Relaxed crystal structures

Ga2Nb3S6 (R32), relaxed in r2SCAN+rVV10:
{"group": "R32", "cell": {"a": 5.784, "c": 23.372}, "sites": [["Ga", "6c", 0, 0, 0.1431], ["Nb", "3a", 0, 0, 0], ["Nb", "6c", 0, 0, 0.3333], ["S", "18f", 0.0001, 0.3347, 0.0669]]}

Ga2TiS4 (P-3m1), relaxed in r2SCAN+rVV10:
{"group": "P-3m1", "cell": {"a": 3.645, "c": 12.334}, "sites": [["Ti", "1b", 0, 0, 0.5], ["Ga", "2d", "1/3", "2/3", 0.2088], ["S", "2d", "1/3", "2/3", 0.8718], ["S", "2d", "1/3", "2/3", 0.3889]]}

Ga3TiS6 (P-31m), relaxed in r2SCAN+rVV10:
{"group": "P-31m", "cell": {"a": 6.269, "c": 12.207}, "sites": [["Ti", "2d", "1/3", "2/3", 0.5], ["Ga", "6k", 0.3375, 0, 0.2143], ["S", "6k", 0.3282, 0, 0.3938], ["S", "6k", 0.6691, 0, 0.1307]]}

Ga2V3S6 (R32), relaxed in rev-vdW-DF2:
{"group": "R32", "cell": {"a": 5.537, "c": 22.675}, "sites": [["Ga", "6c", 0, 0, 0.1505], ["V", "3a", 0, 0, 0], ["V", "6c", 0, 0, 0.3332], ["S", "18f", 0.0006, 0.3355, 0.0645]]}

Ga2V3S6 (P-3), relaxed in r2SCAN+rVV10:
{"group": "P-3", "cell": {"a": 6.16, "c": 5.701}, "sites": [["V", "1a", 0, 0, 0], ["V", "2d", "1/3", "2/3", 0.9557], ["Ga", "2d", "1/3", "2/3", 0.4869], ["S", "6g", 0.3202, -0.0244, 0.2422]]}

Ga2V3S6 (P-3), no spin, relaxed in r2SCAN+rVV10:
{"group": "P-3", "cell": {"a": 5.986, "c": 5.816}, "sites": [["V", "1a", 0, 0, 0], ["V", "2d", "1/3", "2/3", 0.9445], ["Ga", "2d", "1/3", "2/3", 0.5011], ["S", "6g", 0.3117, -0.0349, 0.2277]]}

Fe2TiGa (Fm-3m), relaxed in r2SCAN+rVV10:
{"group": "Fm-3m", "cell": {"a": 5.936}, "sites": [["Ga", "4a", 0, 0, 0], ["Ti", "4b", 0.5, 0.5, 0.5], ["Fe", "8c", 0.25, 0.25, 0.25]]}

NiGaS2 (I212121), relaxed in r2SCAN+rVV10:
{"group": "I2_12_12_1", "cell": {"a": 5.11, "b": 5.412, "c": 10.272}, "sites": [["Ni", "4c", 0, 0.25, 0.1146], ["Ga", "4c", 0, 0.25, 0.6286], ["S", "4a", 0.7698, 0, 0.25], ["S", "4b", 0.25, 0, 0]]}

NiGaSe2 (I-42d), relaxed in rev-vdW-DF2:
{"group": "I-42d", "cell": {"a": 5.566, "c": 11.095}, "sites": [["Ni", "4a", 0, 0, 0], ["Ga", "4b", 0, 0, 0.5], ["Se", "8d", 0.2241, 0.25, 0.125]]}

Ni2GaSiS4 (I-4), relaxed in r2SCAN+rVV10:
{"group": "I-4", "cell": {"a": 5.184, "c": 10.016}, "sites": [["Ni", "2a", 0, 0, 0], ["Ni", "2c", 0, 0.5, 0.25], ["Ga", "2b", 0, 0, 0.5], ["Si", "2d", 0, 0.5, 0.75], ["S", "8g", 0.2446, 0.2353, 0.1298]]}

NiGaS2 (P-3m1), relaxed in rev-vdW-DF2:
{"group": "P-3m1", "cell": {"a": 3.621, "c": 12.891}, "sites": [["Ni", "2d", "1/3", "2/3", 0.5643], ["Ga", "2d", "1/3", "2/3", 0.2034], ["S", "2d", "1/3", "2/3", 0.8792], ["S", "2d", "1/3", "2/3", 0.3825]]}

CuNiGa2S4 (Pc), relaxed in r2SCAN+rVV10:
{"group": "Pc", "cell": {"a": 12.737, "b": 3.659, "c": 6.351, "beta": 90.51}, "sites": [["Cu", "2a", 0, 0.1639, 0], ["Ni", "2a", 0.1409, 0.2039, 0.3004], ["Ga", "2a", 0.366, 0.2516, 0.9781], ["Ga", "2a", 0.7724, 0.2535, 0.3197], ["S", "2a", 0.189, 0.2904, 0.9736], ["S", "2a", 0.4449, 0.2472, 0.3127], ["S", "2a", 0.6933, 0.2456, 0.9849], ["S", "2a", 0.946, 0.3176, 0.3194]]}

NiScGa2S5 (P3m1), relaxed in rev-vdW-DF2:
{"group": "P3m1", "cell": {"a": 3.687, "c": 15.186}, "sites": [["S", "1c", "2/3", "1/3", 0.1002], ["Ga", "1b", "1/3", "2/3", 0.1658], ["S", "1b", "1/3", "2/3", 0.3128], ["Sc", "1a", 0, 0, 0.414], ["S", "1c", "2/3", "1/3", 0.5005], ["Ni", "1c", "2/3", "1/3", 0.6517], ["S", "1b", "1/3", "2/3", 0.6857], ["Ga", "1b", "1/3", "2/3", 0.8342], ["S", "1a", 0, 0, 0.9019]]}

LuNiGa2S5 (P3m1), relaxed in rev-vdW-DF2:
{"group": "P3m1", "cell": {"a": 3.734, "c": 15.28}, "sites": [["S", "1c", "2/3", "1/3", 0.0977], ["Ga", "1b", "1/3", "2/3", 0.1606], ["S", "1b", "1/3", "2/3", 0.3074], ["Lu", "1a", 0, 0, 0.414], ["S", "1c", "2/3", "1/3", 0.5062], ["Ni", "1c", "2/3", "1/3", 0.6579], ["S", "1b", "1/3", "2/3", 0.6898], ["Ga", "1b", "1/3", "2/3", 0.8373], ["S", "1a", 0, 0, 0.9031]]}

LuNiGa2S5 (Pc), relaxed in r2SCAN+rVV10:
{"group": "Pc", "cell": {"a": 15.246, "b": 3.718, "c": 6.475, "beta": 90.13}, "sites": [["Lu", "2a", 0, 0.2498, 0], ["Ni", "2a", 0.2422, 0.2228, 0.3355], ["Ga", "2a", 0.4227, 0.2527, 0.6666], ["Ga", "2a", 0.7476, 0.2501, 0.6659], ["S", "2a", 0.0916, 0.2492, 0.3333], ["S", "2a", 0.2773, 0.2754, 0.6652], ["S", "2a", 0.4865, 0.2454, 0.9998], ["S", "2a", 0.6871, 0.25, 0.3328], ["S", "2a", 0.8932, 0.2495, 0.6669]]}

NiScGa2S5 (P3m1), relaxed in r2SCAN+rVV10:
{"group": "P3m1", "cell": {"a": 3.679, "c": 15.167}, "sites": [["S", "1c", "2/3", "1/3", 0.1022], ["Ga", "1b", "1/3", "2/3", 0.1658], ["S", "1b", "1/3", "2/3", 0.3113], ["Sc", "1a", 0, 0, 0.4134], ["S", "1c", "2/3", "1/3", 0.4997], ["Ni", "1c", "2/3", "1/3", 0.6495], ["S", "1b", "1/3", "2/3", 0.6868], ["Ga", "1b", "1/3", "2/3", 0.8328], ["S", "1a", 0, 0, 0.8986]]}

NiScGa2S5 (R3m), relaxed in r2SCAN+rVV10:
{"group": "R3m", "cell": {"a": 3.678, "c": 45.862}, "sites": [["S", "3a", 0, 0, 0.3676], ["Ga", "3a", "1/3", "-1/3", 0.7218], ["S", "3a", "1/3", "-1/3", 0.7701], ["Sc", "3a", "-1/3", "1/3", 0.137], ["S", "3a", 0, 0, 0.499], ["Ni", "3a", "-1/3", "1/3", 0.8816], ["S", "3a", 0, 0, 0.2294], ["Ga", "3a", 0, 0, 0.2776], ["S", "3a", "1/3", "-1/3", 0.6325]]}
